Relaxed structures from a DFT study of these cases:
- W on In's site with added H near the interface of amorphous Al2O3 on amorphous In3GaZn2O8
- W on In's site near the interface of amorphous Al2O3 on amorphous In3GaZn2O8

They can include metastable forms and reference structures, such as a clean host or a free molecule. Learned potentials proposed many of the starting structures, and made any amorphous part.

A periodic cell (Al52Ga10HIn29O158WZn20, charge +1, net moment 1 μB), relaxed in r2SCAN:
271
Lattice="11 0 0 0 11 0 0 0 26.1985" pbc="T T T"
O 7.545 9.475 0.249
O 0.345 10.069 0.211
In 8.24 3.497 0.409
In 2.549 3.721 0.623
O 5.545 7.142 0.604
Zn 6.914 0.231 0.803
Zn 3.622 0.327 0.783
Ga 5.727 5.25 1.018
O 9.264 5.159 0.958
O 5.982 3.176 1.145
In 3.475 7.433 1.081
In 9.396 9.107 1.089
O 1.328 7.725 1.164
O 3.857 5.187 1.404
In 0.109 6.023 1.41
Zn 0.015 2.485 1.623
O 3.276 9.648 1.707
O 9.159 2.224 1.753
O 3.297 2.029 1.923
Zn 1.346 9.698 1.956
O 1.047 4.008 2.263
O 5.811 0.132 2.409
O 9.412 7.486 2.409
O 0.825 0.828 2.514
O 8.841 10.496 2.612
O 6.551 5.57 2.7
Zn 8.484 5.69 2.66
In 5.333 2.132 2.791
O 3.935 7.224 3.143
Ga 2.308 1.511 3.444
Zn 4.077 5.159 3.394
Ga 10.341 0.124 3.46
In 4.276 9.416 3.542
Zn 8.84 2.689 3.588
O 0.521 6.515 3.617
O 0.24 9.46 3.619
O 7.13 1.929 3.99
O 9.442 4.474 3.971
O 6.186 8.87 4.002
Ga 10.149 7.749 4.121
In 7.236 10.664 4.123
Zn 2.269 7.108 4.205
O 3.384 0.246 4.265
O 4.648 3.487 4.254
In 0.63 4.444 4.318
In 6.428 6.859 4.449
O 10.001 1.425 4.676
O 2.634 5.293 4.815
O 1.729 2.565 4.85
O 8.512 7.108 5.022
O 2.938 8.633 5.208
Zn 1.194 9.479 5.361
O 6.84 4.897 5.563
In 6.244 2.787 5.674
O 8.607 10.141 5.795
O 6.137 0.33 5.886
O 10.767 8.167 5.884
In 8.911 5.025 5.99
Zn 4.115 0.263 6.05
In 3.212 3.785 6.052
O 0.021 4.851 6.303
O 5.406 7.056 6.263
Zn 1.128 1.625 6.499
In 9.131 1.011 6.558
O 4.434 2.111 6.618
O 8.094 2.922 6.764
O 1.328 10.691 6.827
In 8.797 8.38 6.927
Zn 0.312 6.597 7.016
In 3.774 7.971 7.071
Zn 6.012 5.513 7.211
O 9.291 6.452 7.649
O 4.253 9.989 7.63
O 10.627 1.789 7.668
O 2.055 2.977 7.666
O 4.399 4.483 7.776
O 1.625 7.825 7.818
In 6.397 10.623 7.823
Ga 0.891 9.55 8.181
O 8.122 0.704 8.45
O 7.183 8.76 8.363
In 3.924 2.503 8.618
O 10.162 9.241 8.845
In 7.892 2.903 8.86
O 6.88 4.871 8.92
O 4.01 7.099 8.976
In 0.39 3.081 9.058
O 5.388 0.918 9.295
Zn 8.684 5.718 9.308
O 9.535 3.986 9.706
In 4.809 5.32 9.723
Zn 2.28 7.501 9.728
In 3.792 10.515 9.653
O 1.817 9.733 9.826
O 2.741 1.351 9.939
In 8.995 0.132 10.309
O 1.677 3.946 10.441
Ga 10.34 8.219 10.428
In 6.9 8.303 10.384
O 10.572 1.51 10.528
O 4.523 3.368 10.546
O 0.665 6.981 10.672
O 8.775 7.169 10.652
Zn 1.122 0.379 10.777
O 7.773 2.028 10.822
O 4.726 9.111 10.917
Zn 5.854 1.917 10.996
O 5.886 6.506 11.161
O 7.468 10.089 11.25
Ga 2.826 2.788 11.418
O 3.239 6.714 11.527
O 10.332 9.688 11.618
H 6.472 5.927 11.7
In 9.322 3.022 11.801
In 1.456 5.444 11.951
O 2.01 1.295 12.312
Zn 9.031 6.129 12.392
W 4.324 7.9 12.387
O 10.554 4.572 12.507
O 7.869 4.63 12.57
O 5.374 1.202 12.725
Zn 6.326 10.513 12.728
O 2.872 4.075 12.786
O 6.046 8.322 12.935
O 10.007 1.58 13.333
Ga 10.126 9.118 13.371
O 8.889 7.71 13.498
In 2.53 9.67 13.565
Ga 0.825 1.472 13.662
O 0.773 8.405 13.85
O 3.788 7.438 14.036
Ga 5.872 2.136 14.204
O 5.657 3.972 14.235
Al 10.973 4.342 14.24
O 1.074 5.694 14.19
Al 7.508 4.294 14.271
Zn 3.802 4.513 14.337
O 7.681 2.495 14.503
O 1.317 10.993 14.61
O 0.944 2.963 14.71
In 7.237 8.333 14.667
O 6.578 10.358 14.658
O 9.521 10.008 14.892
O 9.433 4.593 15.04
Al 0.8 7.155 15.077
In 9.126 1.141 15.239
O 7.304 5.806 15.354
O 3.088 9.375 15.652
O 5.269 1.538 15.893
O 4.062 5.789 15.925
O 10.241 7.283 15.939
Al 8.99 6.012 16.048
Al 3.703 7.681 15.975
O 5.646 7.695 16.009
Al 6.208 0.037 16.24
O 3.037 3.54 16.264
O 1.997 6.959 16.308
Al 1.873 10.526 16.291
Al 5.779 5.858 16.42
Al 9.809 9.011 16.373
Al 1.253 2.678 16.496
O 10.414 2.108 16.672
Al 2.404 5.215 16.705
O 8.126 8.455 16.673
O 7.854 0.411 16.811
O 2.08 1.169 16.869
Al 4.563 2.854 16.936
O 0.672 4.356 17.021
O 0.347 9.732 16.968
O 5.773 4.17 17.193
Al 9.79 3.583 17.442
O 5.529 9.869 17.379
Al 6.559 8.29 17.534
O 8.895 5.159 17.577
O 8.057 2.885 17.861
O 3.902 7.798 17.907
O 6.631 6.405 17.992
Al 7.267 4.45 18.152
O 2.634 10.281 18.191
Al 7.922 1.228 18.377
O 4.234 2.044 18.443
Al 4.14 9.457 18.387
O 2.578 5.324 18.461
Al 2.56 1.162 18.713
Al 0.872 9.646 18.703
O 1.447 2.608 18.799
Al 2.733 6.989 18.968
Al 1.136 4.403 19.111
O 6.48 0.612 19.193
O 10.22 3.512 19.209
O 1.355 8.029 19.189
O 6.827 8.569 19.275
O 10.17 9.122 19.275
O 9.354 0.895 19.371
O 0.05 5.782 19.445
O 0.83 0.241 19.564
Al 10.91 1.871 19.554
Al 7.218 6.831 19.723
O 7.505 4.769 19.895
Al 10.677 7.466 19.922
Al 5.085 1.575 19.975
Al 9.444 5.07 19.972
O 8.933 6.841 20.041
O 4.54 9.404 20.164
Al 6.383 10.024 20.334
Al 9.483 10.369 20.281
O 3.367 0.916 20.395
O 3.442 6.809 20.565
O 1.84 4.34 20.91
O 5.934 6.426 20.894
O 5.917 2.868 20.962
O 7.979 10.24 21.095
O 0.444 1.928 21.287
Al 6.128 4.667 21.335
Al 4.827 7.797 21.327
O 5.566 0.403 21.408
Al 0.957 0.218 21.493
Al 3.791 10.526 21.5
O 9.837 4.665 21.648
O 0.15 7.454 21.635
O 2.08 9.854 21.55
Al 2.944 5.526 21.658
O 10.419 10.421 21.75
O 6.169 8.824 21.984
Al 1.37 3.123 22.104
O 4.359 4.593 22.206
Al 6.502 1.713 22.304
Al 1.697 8.181 22.405
Al 0.11 5.781 22.549
O 3.617 8.301 22.596
O 8.168 2.29 22.68
Al 7.56 9.593 22.684
O 7.181 4.863 22.832
O 1.888 6.328 22.818
O 2.759 2.425 23.003
Al 8.806 4.082 22.971
O 0.635 4.069 23.344
O 3.966 10.933 23.309
O 1.012 0.436 23.446
Al 4.135 3.416 23.514
O 8.976 8.907 23.492
Al 10.445 10.013 23.452
O 7.028 0.094 23.588
O 5.582 2.407 23.683
O 9.829 5.898 23.801
Al 2.642 0.883 23.905
O 0.736 8.82 23.871
O 4.987 6.436 24.062
Al 6.534 5.76 24.237
Al 4.119 7.9 24.221
Al 8.522 1.495 24.261
Al 9.228 7.383 24.441
Al 5.401 10.794 24.352
O 9.824 0.331 24.581
O 9.319 3.359 24.596
O 5.359 9.092 24.825
O 7.53 7.112 24.853
Al 0.035 3.885 24.97
O 3.992 3.385 25.293
O 2.785 8.029 25.343
Al 0.515 0.626 25.389
O 2.333 0.653 25.583
Al 5.67 2.582 25.585
O 6.565 4.586 25.563
Al 0.996 8.409 25.632
O 7.444 1.778 25.656
O 5.168 0.763 25.82
O 10.243 7.773 25.82
Al 6.522 8.207 25.837
O 0.431 2.36 25.87
O 1.02 4.972 25.956

A periodic cell (Al52Ga10HIn29O158WZn20, charge +4), relaxed in r2SCAN:
271
Lattice="11 0 0 0 11 0 0 0 26.1985" pbc="T T T"
O 0.341 10.119 0.225
In 8.309 3.468 0.348
O 7.537 9.447 0.268
In 2.54 3.768 0.598
O 5.594 7.102 0.629
Zn 6.89 0.19 0.835
Zn 3.563 0.379 0.754
O 9.252 5.15 1.013
Ga 5.747 5.217 1.062
In 3.516 7.431 1.087
In 9.394 9.143 1.113
O 5.988 3.171 1.194
O 1.367 7.767 1.219
O 3.867 5.196 1.436
In 0.081 6.089 1.393
Zn 0.052 2.537 1.572
O 3.272 9.703 1.698
O 9.207 2.222 1.755
O 3.307 2.07 1.915
Zn 1.341 9.743 1.949
O 1.065 4.025 2.293
O 9.37 7.506 2.44
O 5.831 0.082 2.489
O 0.855 0.849 2.533
O 8.788 10.544 2.606
Zn 8.437 5.716 2.67
In 5.311 2.111 2.818
O 6.509 5.592 2.814
O 4.017 7.268 3.157
Ga 10.302 0.209 3.395
Ga 2.326 1.578 3.433
Zn 4.13 5.186 3.411
Zn 8.854 2.752 3.547
In 4.334 9.534 3.467
O 0.512 6.541 3.629
O 0.142 9.495 3.589
O 7.149 1.972 3.967
O 9.421 4.524 4.025
Zn 2.285 7.139 4.074
Ga 10.143 7.775 4.123
In 7.262 10.691 4.171
O 3.545 0.427 4.263
O 4.671 3.514 4.297
In 0.64 4.476 4.311
O 6.101 8.949 4.336
In 6.396 6.904 4.562
O 10.009 1.477 4.662
O 1.766 2.607 4.865
O 2.666 5.365 4.86
O 2.856 8.765 5.005
O 8.521 7.162 5.078
Zn 1.12 9.581 5.253
In 6.332 2.893 5.635
O 6.819 5.009 5.729
O 8.676 10.155 5.782
O 10.855 8.16 5.925
Zn 4.254 0.483 6.037
O 6.268 0.499 5.971
In 8.942 5.062 6.027
In 3.217 3.833 6.071
O 0.08 4.818 6.331
Zn 1.141 1.601 6.43
O 5.281 7.034 6.423
In 9.12 1.046 6.522
O 4.584 2.332 6.734
O 8.155 2.987 6.782
In 3.739 8.242 6.796
O 1.389 10.668 6.779
In 8.88 8.392 6.923
Zn 0.414 6.574 6.963
Zn 5.885 5.474 7.364
O 10.674 1.712 7.633
O 2.11 2.922 7.649
O 4.263 10.116 7.565
O 9.366 6.442 7.669
O 1.871 7.77 7.83
In 6.42 10.619 7.846
O 4.232 4.693 8.127
Ga 0.935 9.521 8.096
O 7.291 8.782 8.299
O 8.147 0.721 8.45
In 3.917 2.505 8.699
O 10.235 9.142 8.767
In 7.919 2.869 8.867
In 0.43 3.037 8.975
O 6.894 4.797 9.022
O 5.411 0.865 9.333
Zn 8.745 5.651 9.282
O 9.594 3.925 9.672
O 1.816 9.672 9.747
In 3.845 10.44 9.742
Zn 2.163 7.59 9.767
O 2.763 1.264 9.965
In 4.907 5.145 10.053
O 4.849 8.61 10.118
In 8.967 0.094 10.302
In 6.979 8.219 10.287
Ga 10.321 8.198 10.393
O 10.6 1.408 10.457
O 1.603 3.779 10.511
O 8.789 7.114 10.611
O 4.545 3.192 10.67
O 0.607 6.953 10.735
Zn 1.151 0.304 10.754
O 7.829 2.035 10.853
O 3.31 6.48 10.894
Zn 5.919 1.778 11.03
O 7.396 10.069 11.17
O 5.86 6.525 11.269
Ga 2.811 2.674 11.481
O 10.268 9.674 11.563
In 9.545 2.864 11.694
In 1.501 5.401 11.905
O 3.494 9.475 11.914
W 4.439 7.787 11.956
H 6.923 5.129 12.205
O 1.985 1.188 12.35
Zn 9.126 6.143 12.375
O 10.456 4.554 12.473
O 7.736 4.777 12.608
O 5.404 1.151 12.764
O 2.894 4.056 12.765
O 5.921 8.446 12.819
Zn 6.397 10.501 12.761
O 10.003 1.496 13.305
Ga 10.037 9.135 13.338
O 3.525 7.327 13.41
O 8.792 7.739 13.421
In 2.405 9.644 13.614
Ga 0.808 1.439 13.701
O 0.708 8.401 13.749
O 1.008 5.696 14.081
Ga 5.881 2.129 14.22
O 5.653 3.963 14.214
Al 10.908 4.35 14.228
Zn 3.783 4.489 14.35
Al 7.494 4.305 14.355
O 7.695 2.51 14.496
In 7.121 8.254 14.615
O 0.89 2.967 14.683
O 6.578 10.305 14.676
O 1.271 10.976 14.673
O 9.33 4.686 14.924
O 9.508 10.018 14.875
Al 0.765 7.148 14.993
In 9.105 1.132 15.257
O 7.229 5.856 15.339
O 3.071 9.31 15.572
O 5.266 1.526 15.894
O 4.011 5.829 15.857
O 10.22 7.291 15.854
Al 8.926 6.077 16.037
O 5.561 7.704 15.988
Al 3.649 7.667 16.094
O 3.014 3.553 16.238
O 1.945 6.955 16.241
Al 6.193 0.014 16.251
Al 9.781 9 16.342
Al 1.867 10.505 16.336
Al 5.722 5.861 16.423
Al 1.214 2.68 16.5
O 8.102 8.365 16.614
O 10.375 2.127 16.661
Al 2.322 5.21 16.689
O 7.841 0.384 16.822
O 2.059 1.171 16.86
Al 4.531 2.844 16.933
O 0.614 4.376 16.932
O 0.322 9.701 16.967
O 5.74 4.173 17.165
O 5.498 9.844 17.376
Al 9.759 3.585 17.48
O 8.845 5.144 17.513
Al 6.549 8.282 17.529
O 8.025 2.869 17.874
O 3.847 7.793 17.932
O 6.582 6.412 17.982
Al 7.238 4.44 18.147
O 2.621 10.249 18.136
Al 7.899 1.21 18.395
O 4.204 2.038 18.437
O 2.521 5.332 18.438
Al 4.133 9.452 18.432
Al 2.526 1.156 18.713
Al 0.83 9.627 18.71
O 1.408 2.624 18.757
Al 2.698 6.972 19.014
O 6.455 0.584 19.204
O 10.188 3.513 19.239
Al 1.132 4.399 19.18
O 1.328 8.018 19.206
O 6.826 8.567 19.266
O 10.147 9.113 19.296
O 9.34 0.88 19.38
O 0.843 0.243 19.538
O 0.029 5.762 19.5
Al 10.89 1.862 19.557
Al 7.201 6.824 19.726
O 7.492 4.764 19.887
Al 5.058 1.551 19.965
Al 10.656 7.459 19.962
Al 9.42 5.064 20.051
O 8.914 6.833 20.061
O 4.531 9.379 20.185
Al 9.458 10.358 20.305
O 3.36 0.875 20.377
Al 6.377 9.999 20.366
O 3.445 6.783 20.578
O 5.891 2.855 20.945
O 1.868 4.314 20.91
O 5.925 6.41 20.897
O 7.966 10.228 21.133
O 0.451 1.924 21.274
Al 6.097 4.657 21.34
Al 4.824 7.773 21.35
O 5.545 0.381 21.431
Al 0.951 0.21 21.496
Al 3.78 10.498 21.53
O 2.07 9.842 21.562
O 9.777 4.68 21.742
Al 2.956 5.506 21.682
O 0.146 7.438 21.669
O 10.418 10.409 21.753
O 6.174 8.793 21.986
Al 1.394 3.096 22.112
O 4.365 4.573 22.226
Al 6.439 1.713 22.28
Al 1.7 8.172 22.431
Al 0.148 5.774 22.598
O 3.625 8.304 22.609
O 8.131 2.165 22.686
Al 7.572 9.521 22.709
O 7.161 4.793 22.832
O 1.922 6.334 22.826
Al 8.72 3.893 22.928
O 2.787 2.392 22.985
O 0.697 4.075 23.33
O 3.955 10.906 23.348
O 0.992 0.439 23.444
Al 4.138 3.394 23.533
O 9.007 8.864 23.511
Al 10.465 9.998 23.46
O 7.036 0.004 23.66
O 5.582 2.372 23.703
Al 2.625 0.873 23.908
O 0.754 8.818 23.903
O 10.102 5.929 24.013
O 5.027 6.427 24.069
Al 8.374 1.269 24.249
Al 4.128 7.873 24.23
Al 6.56 5.714 24.252
Al 5.383 10.756 24.398
Al 9.299 7.368 24.503
O 9.801 0.297 24.585
O 9.281 3.452 24.572
O 5.369 9.053 24.849
Al 10.969 4.081 24.919
O 7.585 7.058 24.857
O 4.002 3.385 25.308
Al 0.467 0.706 25.377
O 2.805 8.023 25.369
O 2.285 0.734 25.587
Al 5.678 2.587 25.62
O 6.568 4.542 25.586
O 7.439 1.741 25.686
Al 1.022 8.44 25.666
O 0.371 2.458 25.826
Al 6.553 8.156 25.829
O 5.167 0.748 25.863
O 10.267 7.8 25.912
O 1.034 5.037 25.989

A periodic cell (Al52Ga10HIn29O158WZn20, charge +3, net moment 1 μB), relaxed in r2SCAN:
271
Lattice="11 0 0 0 11 0 0 0 26.1985" pbc="T T T"
O 0.323 10.066 0.218
O 7.529 9.475 0.259
In 8.236 3.52 0.398
In 2.55 3.756 0.632
O 5.537 7.151 0.61
Zn 6.91 0.234 0.803
Zn 3.587 0.342 0.771
O 9.216 5.186 1.016
Ga 5.726 5.27 1.042
In 3.47 7.455 1.104
In 9.39 9.118 1.075
O 5.979 3.207 1.156
O 1.322 7.735 1.175
O 3.849 5.218 1.425
In 0.078 6.043 1.408
Zn 0.047 2.462 1.61
O 9.186 2.241 1.712
O 3.271 9.675 1.738
O 3.296 2.047 1.914
Zn 1.336 9.713 1.951
O 1.039 4.001 2.284
O 5.832 0.118 2.446
O 9.434 7.507 2.42
O 0.857 0.812 2.535
O 8.845 10.529 2.577
Zn 8.441 5.752 2.7
In 5.328 2.137 2.784
O 6.509 5.631 2.773
O 3.962 7.265 3.177
Ga 2.323 1.552 3.449
Zn 4.111 5.186 3.409
Ga 10.328 0.137 3.462
Zn 8.871 2.761 3.517
O 0.56 6.533 3.643
O 0.23 9.468 3.634
In 4.295 9.476 3.552
O 7.166 1.995 3.929
O 9.429 4.533 4.021
Ga 10.193 7.765 4.117
In 7.265 10.713 4.115
O 4.678 3.517 4.232
O 6.146 8.944 4.245
O 3.484 0.356 4.285
In 0.63 4.458 4.321
Zn 2.313 7.133 4.255
O 10.055 1.524 4.602
In 6.386 6.902 4.556
O 2.646 5.308 4.842
O 1.757 2.579 4.882
O 8.53 7.145 5.027
O 2.955 8.709 5.22
Zn 1.201 9.519 5.332
In 6.319 2.888 5.612
O 8.789 10.195 5.608
O 6.826 5 5.705
O 6.294 0.528 5.93
O 10.846 8.141 5.923
Zn 4.268 0.529 6.02
In 8.938 5.05 6.04
In 3.159 3.838 6.111
O 0.075 4.828 6.343
O 5.226 6.985 6.336
In 9.162 1.082 6.446
Zn 1.182 1.564 6.489
O 4.532 2.381 6.655
O 8.143 2.977 6.769
In 8.854 8.431 6.809
O 1.327 10.64 6.854
Zn 0.382 6.577 7.033
In 3.854 8.247 7.096
Zn 5.843 5.471 7.327
O 10.664 1.779 7.614
O 4.319 10.305 7.619
O 2.116 2.85 7.71
O 9.344 6.48 7.673
O 1.786 7.758 7.892
In 6.432 10.813 7.899
O 7.185 8.836 8.021
O 4.167 4.731 8.126
Ga 0.925 9.47 8.173
O 8.319 0.592 8.362
In 3.972 2.597 8.713
In 7.764 2.772 8.843
O 10.181 9.2 8.818
O 5.907 1.688 8.942
In 0.393 3.049 9.035
O 6.807 4.881 9.001
Zn 8.661 5.598 9.235
O 4.373 8.025 9.271
O 9.461 3.853 9.667
Zn 2.239 7.534 9.826
In 6.526 8.144 9.836
O 1.827 9.7 9.813
In 3.93 10.159 9.75
In 9.317 0.065 10.075
O 3.245 1.137 10.095
In 4.856 5.218 10.056
Ga 10.121 8.041 10.33
O 1.874 3.682 10.39
O 8.428 7.198 10.431
O 5.972 10.128 10.412
O 10.818 1.423 10.458
Zn 1.43 0.46 10.632
O 0.512 6.892 10.614
O 4.675 3.29 10.794
O 7.96 1.651 10.854
Zn 5.998 1.76 10.93
O 3.237 6.388 11.127
O 5.841 6.585 11.371
O 9.849 9.525 11.493
Ga 3.019 2.635 11.565
In 9.304 2.902 11.773
In 1.438 5.251 11.805
O 3.6 9.325 11.999
Zn 7.873 6.344 12.168
W 4.366 7.543 12.328
O 2.088 1.112 12.408
O 10.873 3.97 12.418
Zn 5.59 10.415 12.44
O 7.894 4.467 12.517
O 5.265 1.245 12.654
O 2.915 3.997 12.83
O 5.885 8.6 12.872
H 5.45 3.828 13.024
O 9.961 1.43 13.33
Ga 9.882 8.994 13.273
O 8.54 7.69 13.418
In 2.279 9.792 13.521
Ga 0.767 1.495 13.63
O 0.629 8.429 13.656
O 0.924 5.709 13.936
O 3.618 7.188 13.857
O 5.594 3.758 13.984
Al 10.981 4.255 14.138
Al 7.638 4.176 14.241
Ga 5.984 1.737 14.261
Zn 3.641 4.315 14.498
O 7.671 2.419 14.561
In 7.089 8.659 14.619
O 1.145 0.017 14.68
O 0.954 2.925 14.748
O 6.411 10.68 14.679
O 9.357 9.908 14.815
O 9.413 4.561 14.881
Al 0.718 7.13 14.884
In 9.144 1.06 15.263
O 7.213 5.631 15.276
O 2.99 9.303 15.476
O 10.158 7.258 15.756
O 4.021 5.751 15.908
Al 8.914 5.972 15.893
Al 3.628 7.618 15.928
O 5.583 7.688 15.904
O 5.234 1.582 15.985
O 1.91 6.896 16.129
O 2.997 3.533 16.291
Al 9.74 8.947 16.308
Al 1.825 10.486 16.296
Al 6.16 0.097 16.405
Al 5.748 5.846 16.365
Al 1.202 2.634 16.54
O 8.043 8.44 16.596
O 10.378 2.083 16.687
Al 2.296 5.207 16.713
O 7.862 0.365 16.854
O 2.069 1.133 16.868
O 0.27 9.675 16.928
Al 4.516 2.868 17.008
O 0.611 4.346 16.976
O 5.738 4.163 17.154
Al 9.766 3.583 17.437
O 8.85 5.141 17.441
O 5.452 9.81 17.358
Al 6.511 8.251 17.494
O 3.804 7.757 17.841
O 8.033 2.871 17.852
O 6.587 6.405 17.928
Al 7.248 4.444 18.094
O 2.58 10.206 18.114
Al 7.907 1.228 18.404
O 2.501 5.325 18.449
Al 4.082 9.396 18.392
O 4.169 2.055 18.491
Al 2.506 1.127 18.721
O 1.4 2.604 18.744
Al 0.804 9.615 18.676
Al 2.687 6.97 18.988
O 6.42 0.593 19.136
Al 1.087 4.39 19.145
O 10.187 3.511 19.203
O 1.306 8.005 19.17
O 6.785 8.543 19.235
O 10.128 9.111 19.278
O 9.328 0.891 19.395
O 0 5.769 19.446
O 0.821 0.232 19.513
Al 10.876 1.86 19.541
Al 7.179 6.807 19.695
O 7.482 4.768 19.84
Al 10.631 7.454 19.929
Al 5.043 1.548 19.993
Al 9.402 5.059 19.998
O 8.89 6.831 20.034
O 4.497 9.356 20.148
Al 6.344 9.985 20.319
Al 9.443 10.354 20.287
O 3.323 0.854 20.39
O 3.412 6.786 20.568
O 1.815 4.321 20.905
O 5.899 6.393 20.865
O 5.901 2.841 20.965
O 7.935 10.227 21.08
O 0.442 1.915 21.256
Al 6.093 4.642 21.334
Al 4.806 7.758 21.34
O 5.54 0.372 21.386
Al 0.94 0.203 21.476
O 2.036 9.82 21.533
Al 3.757 10.466 21.509
O 0.116 7.437 21.637
O 9.81 4.648 21.657
Al 2.916 5.506 21.669
O 10.393 10.421 21.738
O 6.147 8.796 21.96
Al 1.348 3.104 22.106
O 4.334 4.573 22.206
Al 6.485 1.68 22.315
Al 1.662 8.169 22.405
Al 0.082 5.771 22.559
O 3.594 8.312 22.588
O 8.146 2.287 22.694
Al 7.525 9.581 22.678
O 7.152 4.858 22.824
O 1.862 6.322 22.819
O 2.74 2.414 23.002
Al 8.777 4.078 22.984
O 0.622 4.062 23.341
O 3.948 10.922 23.305
O 0.989 0.43 23.424
Al 10.421 10.012 23.441
Al 4.115 3.4 23.519
O 8.951 8.908 23.486
O 6.994 0.089 23.573
O 5.558 2.386 23.69
O 9.8 5.888 23.806
Al 2.618 0.867 23.89
O 0.711 8.816 23.872
O 4.973 6.455 24.026
Al 6.512 5.768 24.229
Al 4.1 7.914 24.219
Al 8.515 1.504 24.273
Al 9.211 7.383 24.438
Al 5.377 10.806 24.363
O 9.808 0.327 24.581
O 9.311 3.355 24.607
O 7.512 7.117 24.847
O 5.345 9.1 24.825
Al 0.035 3.869 24.969
O 3.979 3.392 25.3
Al 0.498 0.614 25.381
O 2.776 8.037 25.355
O 2.313 0.615 25.565
Al 5.66 2.595 25.592
O 6.549 4.602 25.565
Al 0.985 8.407 25.632
O 7.428 1.785 25.663
O 5.158 0.769 25.845
O 10.232 7.761 25.823
Al 6.51 8.212 25.832
O 0.441 2.347 25.86
O 0.989 4.967 25.974
